Relaxed surfaces of CsTaW3Se2S6 (P63/mmc)

Miller indices refer to the conventional cell with roughly a = 6.5 Å, c = 18.1 Å. A slab's termination, or an adsorbate's site, needn't be the most stable one. Unless it was free, the lattice is the bulk crystal's, which may come from another functional.

A (20-23) slab (10 Cs, 60 S, 20 Se, 10 Ta and 30 W atoms), relaxed in r2SCAN+rVV10 with the first 47 atoms held:
130
Lattice="6.49 0 0 3.245 39.525 0 0 0 29.0885" pbc="T T F"
Cs 6.49 24.249 12.385
S 1.649 1.057 12.822
S 4.841 1.057 12.822
S 6.49 20.8 12.864
Se 3.245 20.924 12.888
W 1.602 19.003 13.032
W 4.888 19.003 13.032
Ta 3.245 38.771 13.021
W 6.49 38.781 12.999
S 6.49 30.507 13.232
S 1.596 10.725 13.273
S 4.894 10.725 13.273
Se 3.245 30.605 13.312
Cs 3.245 13.768 13.656
S 1.596 16.811 14.039
S 4.894 16.811 14.039
Se 6.49 36.456 14
S 3.245 36.554 14.08
W 1.602 8.533 14.28
W 4.888 8.533 14.28
W 3.245 28.28 14.313
Ta 6.49 28.29 14.291
Se 3.245 6.612 14.424
S 6.49 6.736 14.448
S 4.841 26.479 14.49
S 8.139 26.479 14.49
Cs 6.49 3.287 14.927
S 4.894 19.621 15.364
S 8.086 19.621 15.364
S 3.245 39.364 15.405
Se 6.49 39.487 15.43
W 6.49 17.82 15.54
Ta 3.245 17.81 15.562
W 4.847 37.567 15.573
W 8.133 37.567 15.573
S 6.49 9.546 15.774
S 4.841 29.289 15.815
S 8.139 29.289 15.815
Se 3.245 9.644 15.854
Cs 6.49 32.332 16.198
Se 6.49 15.495 16.542
S 3.245 15.593 16.622
S 4.841 35.375 16.58
S 8.139 35.375 16.58
Ta 6.49 7.329 16.833
W 4.847 27.097 16.822
W 8.133 27.097 16.822
S 1.716 11.85 7.311
Se 7.99 31.747 7.567
S 1.658 19.273 8.927
S 4.844 19.258 8.943
Se 3.245 38.973 8.857
Cs 7.462 15.828 8.987
S 6.491 38.998 8.992
Se 6.353 9.571 9.223
S 3.149 9.34 9.274
S 4.893 29.064 9.252
W 1.795 11.291 9.379
S 8.09 28.8 9.431
Ta 3.026 30.714 9.355
W 6.695 30.708 9.387
Cs 3.197 5.575 9.892
Cs 3.198 35.29 9.853
W 4.438 11.146 9.976
Se 6.491 2.351 10.215
S 3.205 13.1 10.151
S 4.839 22.025 10.226
S 8.153 22.027 10.23
S 3.246 2.228 10.288
W 3.252 20.248 10.431
Ta 6.496 20.248 10.437
W 1.665 0.451 10.478
W 4.826 0.452 10.477
S 4.888 31.825 10.593
Se 6.504 12.332 10.931
S 8.099 31.805 10.938
Se 3.249 17.921 11.44
S 6.488 18.024 11.526
S 4.892 37.783 11.502
S 8.086 37.785 11.504
W 8.097 29.527 11.732
W 4.883 29.563 11.694
Ta 3.255 9.667 11.792
W 6.484 9.793 11.767
S 1.533 7.92 11.905
S 4.917 7.91 11.921
Se 3.277 27.62 11.868
S 6.46 27.745 11.892
W 3.243 7.327 16.831
Se 6.469 25.163 16.937
S 1.641 5.512 17.023
S 4.847 5.511 17.021
S 3.249 25.283 16.979
Cs 3.609 21.832 17.696
S 3.261 18.352 17.95
S 4.84 38.209 17.933
S 8.14 38.209 17.933
Se 6.473 18.557 17.951
Ta 6.49 36.413 18.038
W 3.245 36.385 18.095
W 1.563 16.595 18.169
W 4.916 16.59 18.159
S 3.246 28.112 18.339
S 1.638 8.304 18.376
S 4.847 8.296 18.376
Se 6.473 28.209 18.401
Cs 6.404 11.316 18.659
S 1.7 14.252 19.081
Se 3.245 34.002 19.158
W 1.712 6.106 19.329
W 4.775 6.101 19.329
S 4.899 14.358 19.31
Ta 3.139 25.907 19.321
W 6.582 25.891 19.328
S 8.081 24.046 19.438
S 3.243 4.303 19.47
W 5.247 35.305 20.222
W 7.733 35.305 20.222
W 3.117 15.624 20.347
Ta 6.758 15.589 20.415
S 6.49 33.327 20.399
S 1.687 17.474 20.542
S 4.909 17.233 20.598
Se 3.245 36.96 20.64
S 4.912 25.123 20.691
Cs 6.49 39.425 20.75
Se 6.49 5.231 20.837
S 3.245 7.092 20.824
S 8.069 26.898 20.838
S 6.49 36.205 22.011

A (10-11) slab (4 Cs, 24 S, 8 Se, 4 Ta and 12 W atoms), relaxed in r2SCAN+rVV10 with the first 19 atoms held:
52
Lattice="6.49 0 0 3.245 18.7368 0 0 0 26.2388" pbc="T T F"
S 3.245 3.487 11.846
Se 6.49 3.613 11.854
Ta 3.245 11.102 12.245
W 1.643 1.73 12.256
W 4.847 1.73 12.256
W 6.49 11.095 12.268
S 4.894 9.335 12.687
S 8.086 9.335 12.687
S 4.894 12.298 13.619
S 8.086 12.298 13.619
Cs 3.245 15.365 13.585
S 4.894 18.431 13.552
S 8.086 18.431 13.552
S 1.649 2.658 14.484
S 4.841 2.658 14.484
W 3.245 0.898 14.903
Ta 6.49 0.891 14.926
W 4.888 10.263 14.914
W 8.092 10.263 14.914
S 4.862 12.803 7.651
S 8.118 12.803 7.651
S 1.596 1.354 8.183
S 4.894 1.354 8.183
Cs 6.49 16.985 8.278
S 1.585 4.272 9.007
S 4.905 4.272 9.007
Ta 3.245 2.563 9.509
W 6.49 2.576 9.517
W 4.686 12.03 9.623
W 8.294 12.03 9.623
Se 6.49 10.23 9.814
S 3.245 10.171 9.882
Cs 3.245 6.77 10.666
Se 6.49 0.427 10.836
S 3.245 0.539 10.918
Se 6.49 13.316 10.888
S 3.245 13.308 10.969
Se 3.245 8.303 15.261
S 6.49 8.404 15.297
S 6.49 11.52 16.31
Se 6.49 17.436 16.32
Se 3.245 11.614 16.364
W 1.247 0.133 17.219
W 5.243 0.133 17.219
Cs 6.49 4.328 17.183
Se 3.245 1.839 17.349
W 3.245 9.423 17.379
Ta 6.49 9.44 17.368
S 3.245 16.942 17.688
S 6.49 1.29 18.852
S 1.661 8.731 18.926
S 4.829 8.731 18.926

A (20-23) slab (10 Cs, 60 S, 20 Se, 10 Ta and 30 W atoms), relaxed in r2SCAN+rVV10 with the first 44 atoms held:
130
Lattice="6.49 0 0 3.245 39.525 0 0 0 28.8881" pbc="T T F"
Cs 6.49 3.287 12.427
S 4.894 19.621 12.864
S 8.086 19.621 12.864
S 3.245 39.364 12.905
Se 6.49 39.487 12.93
W 6.49 17.82 13.04
Ta 3.245 17.81 13.062
W 4.847 37.567 13.073
W 8.133 37.567 13.073
S 6.49 9.546 13.273
S 4.841 29.289 13.315
S 8.139 29.289 13.315
Se 3.245 9.644 13.353
Cs 6.49 32.332 13.697
Se 6.49 15.495 14.042
S 3.245 15.593 14.121
S 4.841 35.375 14.08
S 8.139 35.375 14.08
Ta 6.49 7.329 14.333
W 4.847 27.097 14.322
W 8.133 27.097 14.322
W 3.245 7.319 14.355
S 1.649 5.518 14.531
S 4.841 5.518 14.531
Se 6.49 25.176 14.465
S 3.245 25.3 14.49
Cs 3.245 21.851 14.968
S 3.245 18.402 15.447
S 4.841 38.184 15.405
S 8.139 38.184 15.405
Se 6.49 18.526 15.471
W 1.643 16.606 15.615
W 4.847 16.606 15.615
W 3.245 36.384 15.582
Ta 6.49 36.373 15.604
S 3.245 28.11 15.815
S 1.649 8.328 15.857
S 4.841 8.328 15.857
Se 6.49 28.208 15.895
Cs 6.49 11.37 16.239
S 1.649 14.413 16.622
S 4.841 14.413 16.622
Se 3.245 34.058 16.583
S 6.49 34.156 16.663
Se 6.49 10.826 7.455
S 3.245 11.142 7.536
S 4.871 30.564 7.463
S 8.109 30.564 7.463
Cs 3.245 34.743 8.615
Se 3.245 18.036 8.883
S 6.49 18.011 9.04
S 4.896 37.813 8.974
S 8.084 37.813 8.974
S 1.625 8.047 9.35
S 4.865 8.047 9.35
Se 3.245 27.745 9.261
S 6.49 27.662 9.341
W 5.052 29.546 9.322
W 7.928 29.546 9.322
W 6.49 9.786 9.44
Ta 3.245 9.888 9.357
Cs 3.245 14.338 9.583
Cs 6.49 24.115 9.963
S 1.657 1.058 10.262
S 4.833 1.058 10.262
S 6.49 20.77 10.328
Se 3.245 20.9 10.25
W 1.582 18.997 10.527
W 4.908 18.997 10.527
Ta 3.245 38.807 10.469
W 6.49 38.82 10.467
Se 3.245 30.679 10.727
S 1.604 10.885 10.844
S 4.886 10.885 10.844
S 6.49 30.641 10.826
S 1.603 16.807 11.548
S 4.887 16.807 11.548
Se 6.49 36.493 11.477
S 3.245 36.587 11.569
W 1.609 8.572 11.779
W 4.881 8.572 11.779
W 3.245 28.306 11.803
Ta 6.49 28.288 11.816
Se 3.245 6.646 11.902
S 6.49 6.775 11.924
S 4.829 26.492 11.977
S 8.151 26.492 11.977
Se 6.49 4.127 16.903
W 1.636 6.125 16.856
W 4.854 6.125 16.856
Ta 3.245 25.853 16.878
W 6.49 25.87 16.868
S 3.245 4.243 16.957
S 4.923 23.996 17.009
S 8.057 23.996 17.009
Cs 3.245 0.823 17.86
S 1.657 17.246 17.994
S 4.833 17.246 17.994
S 6.49 36.904 17.999
Se 3.245 37.12 17.993
W 3.245 15.399 18.141
Ta 6.49 15.47 18.079
W 4.811 35.149 18.209
W 8.169 35.149 18.209
S 3.245 7.144 18.412
Se 6.49 7.233 18.492
S 4.901 26.806 18.502
S 8.079 26.806 18.502
Cs 3.245 29.844 18.667
Se 3.245 12.942 19.098
Cs 6.49 20.551 19.15
Ta 3.245 4.914 19.175
W 6.49 4.897 19.167
W 5.199 24.625 19.212
W 7.781 24.625 19.212
S 4.895 32.865 19.218
S 8.085 32.865 19.218
S 6.49 12.221 20.249
W 1.255 14.2 20.195
W 5.235 14.2 20.195
Se 3.245 23.377 20.217
Ta 3.245 34.139 20.436
W 6.49 34.154 20.403
S 1.587 3.778 20.453
S 4.903 3.778 20.453
S 4.885 35.891 20.602
S 8.095 35.891 20.602
Se 3.245 15.825 20.698
S 6.49 23.824 20.981
S 6.49 15.069 21.956

A (20-23) slab (10 Cs, 60 S, 20 Se, 10 Ta and 30 W atoms), relaxed in r2SCAN+rVV10 with the first 44 atoms held:
130
Lattice="6.49 0 0 3.245 39.525 0 0 0 28.8881" pbc="T T F"
Cs 6.49 3.287 12.427
S 4.894 19.621 12.864
S 8.086 19.621 12.864
S 3.245 39.364 12.905
Se 6.49 39.487 12.93
W 6.49 17.82 13.04
Ta 3.245 17.81 13.062
W 4.847 37.567 13.073
W 8.133 37.567 13.073
S 6.49 9.546 13.273
S 4.841 29.289 13.315
S 8.139 29.289 13.315
Se 3.245 9.644 13.353
Cs 6.49 32.332 13.697
Se 6.49 15.495 14.042
S 3.245 15.593 14.121
S 4.841 35.375 14.08
S 8.139 35.375 14.08
Ta 6.49 7.329 14.333
W 4.847 27.097 14.322
W 8.133 27.097 14.322
W 3.245 7.319 14.355
S 1.649 5.518 14.531
S 4.841 5.518 14.531
Se 6.49 25.176 14.465
S 3.245 25.3 14.49
Cs 3.245 21.851 14.968
S 3.245 18.402 15.447
S 4.841 38.184 15.405
S 8.139 38.184 15.405
Se 6.49 18.526 15.471
W 1.643 16.606 15.615
W 4.847 16.606 15.615
W 3.245 36.384 15.582
Ta 6.49 36.373 15.604
S 3.245 28.11 15.815
S 1.649 8.328 15.857
S 4.841 8.328 15.857
Se 6.49 28.208 15.895
Cs 6.49 11.37 16.239
S 1.649 14.413 16.622
S 4.841 14.413 16.622
Se 3.245 34.058 16.583
S 6.49 34.156 16.663
Se 6.49 10.849 7.457
S 3.245 11.146 7.536
S 4.871 30.563 7.461
S 8.109 30.563 7.461
Cs 3.245 34.753 8.615
Se 3.245 18.031 8.888
S 6.49 18.025 9.036
S 4.897 37.821 8.973
S 8.083 37.821 8.973
Se 3.245 27.745 9.26
S 6.49 27.662 9.342
W 5.051 29.546 9.32
W 7.929 29.546 9.32
S 1.622 8.048 9.353
S 4.868 8.048 9.353
W 6.49 9.796 9.439
Ta 3.245 9.887 9.358
Cs 3.245 14.319 9.584
Cs 6.49 24.112 9.955
S 1.657 1.06 10.268
S 4.833 1.06 10.268
S 6.49 20.778 10.332
Se 3.245 20.908 10.263
W 1.581 19.005 10.522
W 4.909 19.005 10.522
Ta 3.245 38.808 10.473
W 6.49 38.816 10.474
Se 3.245 30.679 10.725
S 1.605 10.884 10.849
S 4.885 10.884 10.849
S 6.49 30.64 10.825
S 1.603 16.812 11.545
S 4.887 16.812 11.545
Se 6.49 36.488 11.477
S 3.245 36.587 11.57
W 1.608 8.572 11.781
W 4.882 8.572 11.781
W 3.245 28.306 11.803
Ta 6.49 28.29 11.815
Se 3.245 6.647 11.9
S 6.49 6.774 11.925
S 4.83 26.493 11.977
S 8.15 26.493 11.977
Se 6.49 4.13 16.914
W 1.636 6.127 16.858
W 4.854 6.127 16.858
Ta 3.245 25.849 16.883
W 6.49 25.87 16.873
S 3.245 4.25 16.968
S 4.924 23.994 17.007
S 8.056 23.994 17.007
Cs 3.245 0.81 17.773
S 1.655 17.247 17.994
S 4.835 17.247 17.994
S 6.49 36.924 17.995
Se 3.245 37.082 18.002
W 3.245 15.402 18.141
Ta 6.49 15.468 18.077
W 4.864 35.142 18.205
W 8.116 35.142 18.205
S 3.245 7.159 18.411
Se 6.49 7.248 18.489
S 4.895 26.814 18.497
S 8.085 26.814 18.497
Cs 3.245 29.87 18.652
Se 3.245 12.951 19.104
Cs 6.49 20.539 19.083
Ta 3.245 4.938 19.183
W 6.49 4.921 19.174
W 5.177 24.636 19.206
W 7.803 24.636 19.206
S 4.895 32.869 19.209
S 8.085 32.869 19.209
W 1.254 14.215 20.198
W 5.236 14.215 20.198
Se 3.245 23.316 20.157
S 6.49 12.235 20.255
W 6.49 34.132 20.428
S 1.586 3.87 20.515
S 4.904 3.87 20.515
Ta 3.245 34.113 20.46
S 4.884 35.873 20.591
S 8.096 35.873 20.591
Se 3.245 15.84 20.697
S 6.49 23.9 20.988
S 6.49 15.087 21.959

A (20-21) slab (8 Cs, 48 S, 16 Se, 8 Ta and 24 W atoms), relaxed in r2SCAN+rVV10 with the first 35 atoms held:
104
Lattice="6.49 0 0 3.245 36.187 0 0 0 28.8966" pbc="T T F"
W 6.49 21.202 12.342
W 1.643 3.103 12.378
W 4.847 3.103 12.378
Ta 3.245 21.198 12.366
Cs 3.245 25.613 13.06
W 1.602 11.935 13.742
W 4.888 11.935 13.742
Ta 3.245 30.027 13.754
W 6.49 30.023 13.778
S 1.649 1.282 13.961
S 4.841 1.282 13.961
Se 6.49 19.252 13.957
S 3.245 19.368 14.006
S 1.649 4.351 14.443
S 4.841 4.351 14.443
Se 3.245 10.132 14.419
S 6.49 10.258 14.408
Cs 3.245 34.441 14.448
S 3.245 22.437 14.488
Se 6.49 22.563 14.477
S 4.894 28.345 14.453
S 8.086 28.345 14.453
S 6.49 13.327 14.891
Se 3.245 13.443 14.94
S 4.894 31.413 14.936
S 8.086 31.413 14.936
W 3.245 2.672 15.118
Ta 6.49 2.668 15.142
W 4.847 20.76 15.154
W 8.133 20.76 15.154
Cs 6.49 7.083 15.836
Ta 6.49 11.497 16.53
W 4.888 29.592 16.518
W 8.092 29.592 16.518
W 3.245 11.493 16.554
S 3.245 11.235 7.315
S 3.245 14.518 7.809
S 1.596 2.063 8.392
S 4.894 2.063 8.392
W 1.99 12.718 8.623
W 4.5 12.718 8.623
S 1.588 5.09 8.739
S 4.902 5.09 8.739
Se 6.49 11.033 8.722
Cs 6.49 35.243 9.148
Se 6.49 14.297 9.22
Ta 3.245 3.474 9.497
W 6.49 3.487 9.498
Cs 3.245 8.098 9.467
S 3.245 29.203 9.961
S 3.245 32.441 10.684
Cs 3.245 16.814 10.825
W 6.49 12.359 10.976
Ta 3.245 12.348 11.052
Se 6.49 1.594 11.173
S 3.245 1.721 11.244
S 4.899 19.869 11.158
S 8.081 19.869 11.158
W 4.494 30.56 11.396
W 8.486 30.56 11.396
Se 6.49 28.846 11.463
S 3.245 4.751 11.642
Se 6.49 4.876 11.627
S 4.895 22.839 11.635
S 8.085 22.839 11.635
S 1.6 10.661 11.655
S 4.89 10.661 11.655
S 1.6 13.776 12.136
S 4.89 13.776 12.136
Se 6.49 32.084 12.111
S 4.845 18.91 16.748
S 8.135 18.91 16.748
Se 3.245 0.684 16.844
Se 3.245 27.786 17.23
S 6.49 27.91 17.171
S 1.65 9.855 17.259
S 4.84 9.855 17.259
S 4.844 22.018 17.25
S 8.136 22.018 17.25
Se 3.245 3.933 17.412
W 1.257 2.235 17.522
W 5.233 2.235 17.522
S 1.654 12.822 17.741
S 4.836 12.822 17.741
S 6.49 30.94 17.709
Se 3.245 31.081 17.743
Ta 6.49 20.327 17.845
W 3.245 20.313 17.918
Cs 6.49 15.871 18.044
S 6.49 0.409 18.27
S 6.49 3.687 18.85
Ta 6.49 29.058 19.347
W 3.245 29.136 19.37
Cs 6.49 24.395 19.535
Se 3.245 18.35 19.647
S 4.837 27.415 20.018
S 8.143 27.415 20.018
Se 3.245 21.607 20.191
W 5.236 19.918 20.269
W 7.744 19.918 20.269
S 4.836 30.345 20.585
S 8.144 30.345 20.585
S 6.49 18.101 21.048
S 6.49 21.361 21.621
